Relaxed structures from a DFT study of these cases:
- tricarbonyl(2,3-dimethylbutadiene)ruthenium adsorbed on bare TiN(100)
- the reaction Ru(dmbd)(CO)3 → RuC9H10O3* (in which its C bonds to the surface's N; Ru(dmbd)(CO)3 = tricarbonyl(2,3-dimethylbutadiene)ruthenium) on bare TiN(100)
- the reaction Ru(dmbd)(CO)3 → Ru(CO)3* + dmbd* (Ru(dmbd)(CO)3 = tricarbonyl(2,3-dimethylbutadiene)ruthenium) on bare TiN(100)
- the reaction Ru(dmbd)(CO)3 → Ru(dmbd)(CO)2* + CO* (Ru(dmbd)(CO)3 = tricarbonyl(2,3-dimethylbutadiene)ruthenium) on bare TiN(100)

They can include metastable forms and reference structures, such as a clean host or a free molecule. Learned potentials proposed many of the starting structures, and made any amorphous part.

A slab (C9H10N52O3RuTi52), relaxed in r2SCAN+rVV10 with the first 52 atoms held:
127
Lattice="10.77 0 0 0 10.77 0 0 0 27.5" pbc="T T F"
N 0 0 6
Ti 2.071 0.414 6
N 4.142 0.828 6
Ti 6.214 1.243 6
N 8.285 1.657 6
Ti 10.356 2.071 6
N 1.657 2.485 6
Ti 3.728 2.9 6
N 5.799 3.314 6
Ti 7.87 3.728 6
N 9.942 4.142 6
Ti 1.243 4.557 6
N 3.314 4.971 6
Ti 5.385 5.385 6
N 7.456 5.799 6
Ti 9.527 6.214 6
N 0.828 6.628 6
Ti 2.9 7.042 6
N 4.971 7.456 6
Ti 7.042 7.87 6
N 9.113 8.285 6
Ti 0.414 8.699 6
N 2.485 9.113 6
Ti 4.557 9.527 6
N 6.628 9.942 6
Ti 8.699 10.356 6
Ti 0 0 8.112
N 2.071 0.414 8.112
Ti 4.142 0.828 8.112
N 6.214 1.243 8.112
Ti 8.285 1.657 8.112
N 10.356 2.071 8.112
Ti 1.657 2.485 8.112
N 3.728 2.9 8.112
Ti 5.799 3.314 8.112
N 7.87 3.728 8.112
Ti 9.942 4.142 8.112
N 1.243 4.557 8.112
Ti 3.314 4.971 8.112
N 5.385 5.385 8.112
Ti 7.456 5.799 8.112
N 9.527 6.214 8.112
Ti 0.828 6.628 8.112
N 2.9 7.042 8.112
Ti 4.971 7.456 8.112
N 7.042 7.87 8.112
Ti 9.113 8.285 8.112
N 0.414 8.699 8.112
Ti 2.485 9.113 8.112
N 4.557 9.527 8.112
Ti 6.628 9.942 8.112
N 8.699 10.356 8.112
N 10.768 0 10.248
Ti 2.074 0.399 10.226
N 4.149 0.824 10.248
N 8.282 1.656 10.22
Ti 10.328 2.067 10.249
N 1.656 2.483 10.242
Ti 3.741 2.902 10.224
N 5.8 3.315 10.244
N 9.937 4.14 10.246
Ti 1.243 4.561 10.224
N 3.315 4.975 10.244
Ti 5.385 5.413 10.224
N 7.454 5.798 10.246
Ti 9.513 6.207 10.223
N 0.83 6.63 10.238
Ti 2.927 7.064 10.219
Ti 7.011 7.882 10.219
N 9.109 8.289 10.243
Ti 0.429 8.702 10.224
Ti 4.562 9.502 10.239
Ti 6.241 1.234 10.259
Ti 7.866 3.7 10.26
N 4.973 7.456 10.271
N 2.489 9.114 10.254
N 6.627 9.945 10.254
Ti 8.683 10.381 10.253
Ti 4.14 0.833 12.237
Ti 1.658 2.488 12.232
Ti 9.948 4.155 12.243
Ti 3.308 4.981 12.242
Ti 0.816 6.628 12.226
Ti 9.117 8.286 12.228
Ti 0.013 10.761 12.243
Ti 8.288 1.659 12.349
Ti 5.782 3.322 12.254
N 5.385 5.378 12.33
Ti 7.454 5.807 12.259
N 2.889 7.026 12.301
N 7.055 7.867 12.313
Ti 2.485 9.102 12.338
N 4.552 9.532 12.334
Ti 6.63 9.939 12.326
N 2.071 0.421 12.379
N 6.184 1.245 12.371
N 10.386 2.08 12.375
N 3.72 2.902 12.375
N 7.868 3.757 12.374
N 1.242 4.561 12.39
N 9.529 6.217 12.386
N 0.407 8.692 12.364
N 8.716 10.33 12.363
Ti 4.982 7.429 12.509
C 8.299 1.646 14.504
H 6.197 3.609 14.484
O 2.591 8.818 14.52
O 6.613 9.816 14.548
H 7.473 5.467 14.675
H 4.43 3.694 14.828
C 3.483 8.104 14.888
C 6.026 8.839 14.899
C 5.429 3.83 15.24
Ru 5.094 7.324 15.264
C 6.87 5.924 15.466
O 8.313 1.645 15.642
C 5.693 5.191 15.821
H 5.572 3.062 16.01
H 7.495 6.389 16.221
H 3.036 4.669 16.316
C 4.854 5.728 16.844
C 3.547 5.073 17.191
C 5.273 6.92 17.484
H 2.883 5.79 17.673
H 6.318 7.095 17.703
H 3.709 4.249 17.895
H 4.574 7.408 18.152

A slab (C9H10N52O3RuTi52), relaxed in r2SCAN+rVV10 with the first 52 atoms held:
127
Lattice="10.77 0 0 0 10.77 0 0 0 27.5" pbc="T T F"
N 0 0 6
Ti 2.071 0.414 6
N 4.142 0.828 6
Ti 6.213 1.243 6
N 8.285 1.657 6
Ti 10.356 2.071 6
N 1.657 2.485 6
Ti 3.728 2.9 6
N 5.799 3.314 6
Ti 7.87 3.728 6
N 9.941 4.142 6
Ti 1.243 4.557 6
N 3.314 4.971 6
Ti 5.385 5.385 6
N 7.456 5.799 6
Ti 9.527 6.213 6
N 0.828 6.628 6
Ti 2.9 7.042 6
N 4.971 7.456 6
Ti 7.042 7.87 6
N 9.113 8.285 6
Ti 0.414 8.699 6
N 2.485 9.113 6
Ti 4.557 9.527 6
N 6.628 9.941 6
Ti 8.699 10.356 6
Ti 0 0 8.112
N 2.071 0.414 8.112
Ti 4.142 0.828 8.112
N 6.213 1.243 8.112
Ti 8.285 1.657 8.112
N 10.356 2.071 8.112
Ti 1.657 2.485 8.112
N 3.728 2.9 8.112
Ti 5.799 3.314 8.112
N 7.87 3.728 8.112
Ti 9.941 4.142 8.112
N 1.243 4.557 8.112
Ti 3.314 4.971 8.112
N 5.385 5.385 8.112
Ti 7.456 5.799 8.112
N 9.527 6.213 8.112
Ti 0.828 6.628 8.112
N 2.9 7.042 8.112
Ti 4.971 7.456 8.112
N 7.042 7.87 8.112
Ti 9.113 8.285 8.112
N 0.414 8.699 8.112
Ti 2.485 9.113 8.112
N 4.557 9.527 8.112
Ti 6.628 9.941 8.112
N 8.699 10.356 8.112
N 0.001 -0.001 10.242
Ti 2.074 0.401 10.233
N 4.143 0.827 10.241
Ti 6.215 1.243 10.226
N 8.286 1.655 10.242
Ti 10.356 2.07 10.226
N 1.657 2.482 10.239
Ti 3.728 2.899 10.225
N 5.799 3.314 10.241
Ti 7.871 3.73 10.226
N 9.941 4.144 10.239
Ti 1.242 4.56 10.231
N 3.313 4.973 10.239
Ti 5.382 5.385 10.228
N 7.455 5.8 10.241
Ti 9.527 6.224 10.235
N 0.828 6.629 10.243
Ti 2.895 7.051 10.233
N 4.972 7.457 10.241
Ti 7.05 7.872 10.229
N 9.114 8.285 10.241
Ti 0.414 8.698 10.243
N 2.484 9.112 10.241
Ti 4.55 9.525 10.229
N 6.627 9.941 10.242
Ti 8.704 10.345 10.232
Ti 0 0 12.235
Ti 4.144 0.83 12.235
Ti 8.285 1.656 12.236
Ti 1.659 2.478 12.229
Ti 5.8 3.314 12.236
Ti 9.937 4.14 12.235
Ti 3.318 4.971 12.235
Ti 7.454 5.798 12.234
Ti 0.827 6.631 12.239
Ti 4.973 7.456 12.233
Ti 6.626 9.943 12.235
Ti 9.101 8.283 12.277
Ti 2.498 9.116 12.277
N 2.071 0.422 12.388
N 6.214 1.244 12.392
N 10.357 2.072 12.395
N 3.728 2.9 12.395
N 7.87 3.727 12.397
N 1.243 4.554 12.383
N 5.384 5.384 12.396
N 9.526 6.206 12.385
N 2.903 7.035 12.384
N 7.033 7.869 12.38
N 0.414 8.701 12.384
N 4.565 9.53 12.379
N 8.696 10.364 12.388
H 0.269 4.282 14.638
H 2.251 4.675 14.637
O 9.095 8.183 14.697
O 2.541 9.029 14.694
C 9.983 7.824 15.344
C 1.86 8.355 15.341
H 9.475 4.54 15.448
H 3.593 5.529 15.435
C 10.52 4.264 15.6
C 2.74 4.866 15.595
H 10.536 3.232 15.965
H 3.132 3.912 15.963
Ru 0.68 7.381 16.464
C 0.398 5.163 16.608
C 1.798 5.445 16.606
H 9.311 5.73 17.527
H 3.294 6.688 17.52
C 10.387 5.82 17.618
C 2.267 6.353 17.614
C 0.411 8.73 17.789
H 10.743 5.862 18.64
H 1.925 6.255 18.636
O 0.256 9.508 18.614

A slab (C9H10N52O3RuTi52), relaxed in r2SCAN+rVV10 with the first 52 atoms held:
127
Lattice="10.77 0 0 0 10.77 0 0 0 27.5" pbc="T T F"
N 0 0 6
Ti 2.071 0.414 6
N 4.142 0.828 6
Ti 6.214 1.243 6
N 8.285 1.657 6
Ti 10.356 2.071 6
N 1.657 2.485 6
Ti 3.728 2.9 6
N 5.799 3.314 6
Ti 7.87 3.728 6
N 9.942 4.142 6
Ti 1.243 4.557 6
N 3.314 4.971 6
Ti 5.385 5.385 6
N 7.456 5.799 6
Ti 9.527 6.214 6
N 0.828 6.628 6
Ti 2.9 7.042 6
N 4.971 7.456 6
Ti 7.042 7.87 6
N 9.113 8.285 6
Ti 0.414 8.699 6
N 2.485 9.113 6
Ti 4.557 9.527 6
N 6.628 9.942 6
Ti 8.699 10.356 6
Ti 0 0 8.112
N 2.071 0.414 8.112
Ti 4.142 0.828 8.112
N 6.214 1.243 8.112
Ti 8.285 1.657 8.112
N 10.356 2.071 8.112
Ti 1.657 2.485 8.112
N 3.728 2.9 8.112
Ti 5.799 3.314 8.112
N 7.87 3.728 8.112
Ti 9.942 4.142 8.112
N 1.243 4.557 8.112
Ti 3.314 4.971 8.112
N 5.385 5.385 8.112
Ti 7.456 5.799 8.112
N 9.527 6.214 8.112
Ti 0.828 6.628 8.112
N 2.9 7.042 8.112
Ti 4.971 7.456 8.112
N 7.042 7.87 8.112
Ti 9.113 8.285 8.112
N 0.414 8.699 8.112
Ti 2.485 9.113 8.112
N 4.557 9.527 8.112
Ti 6.628 9.942 8.112
N 8.699 10.356 8.112
Ti 2.065 0.395 10.234
N 4.137 0.829 10.236
Ti 6.211 1.247 10.214
N 8.286 1.656 10.236
Ti 10.361 2.063 10.231
N 1.655 2.491 10.24
Ti 3.724 2.907 10.218
N 5.798 3.315 10.233
Ti 7.869 3.736 10.211
N 9.945 4.148 10.247
Ti 1.248 4.592 10.249
N 3.314 4.971 10.237
Ti 5.37 5.379 10.217
N 7.458 5.802 10.238
Ti 9.55 6.243 10.239
Ti 2.877 7.035 10.229
N 4.971 7.454 10.233
Ti 7.06 7.873 10.213
Ti 0.415 8.679 10.192
Ti 4.534 9.523 10.233
N 6.62 9.942 10.236
Ti 8.712 10.339 10.224
N 0.002 10.759 10.249
N 0.83 6.635 10.261
N 9.118 8.289 10.267
N 2.475 9.104 10.252
Ti 10.758 0.103 12.249
Ti 4.137 0.844 12.228
Ti 8.265 1.663 12.225
Ti 1.666 2.509 12.233
Ti 5.804 3.314 12.228
Ti 9.924 4.12 12.24
Ti 7.457 5.776 12.23
Ti 4.996 7.448 12.219
Ti 6.596 9.967 12.229
Ti 3.353 4.954 12.289
N 9.521 6.196 12.338
N 2.933 7.045 12.302
Ti 2.573 9.112 12.283
N 8.682 10.382 12.344
N 2.072 0.424 12.38
N 6.209 1.25 12.382
N 10.349 2.076 12.404
N 3.738 2.892 12.37
N 7.865 3.728 12.379
N 1.242 4.534 12.378
N 5.4 5.381 12.366
Ti 0.879 6.532 12.37
N 7.022 7.872 12.392
Ti 8.955 8.287 12.358
N 4.564 9.533 12.394
N 0.471 8.758 12.729
C 0.046 8.206 13.924
O 9.565 8.391 14.252
H 2.793 9.695 14.538
O 3.215 5.111 14.563
C 2.38 5.916 14.79
H 0.927 0.188 14.861
C 2.606 8.986 15.349
Ru 1.219 7.236 15.36
C 10.543 6.059 15.666
O 9.676 5.311 15.793
H 3.53 8.685 15.831
H 10.324 10.333 15.804
C 0.624 10.542 15.826
C 1.45 9.328 16.145
H 0.804 0.55 16.575
C 1.116 8.457 17.214
C 1.988 7.333 17.417
H 3.063 7.473 17.383
H 9.812 9.029 17.461
C 10.653 8.656 18.044
H 1.662 6.591 18.138
H 10.357 7.718 18.514
H 0.083 9.375 18.845
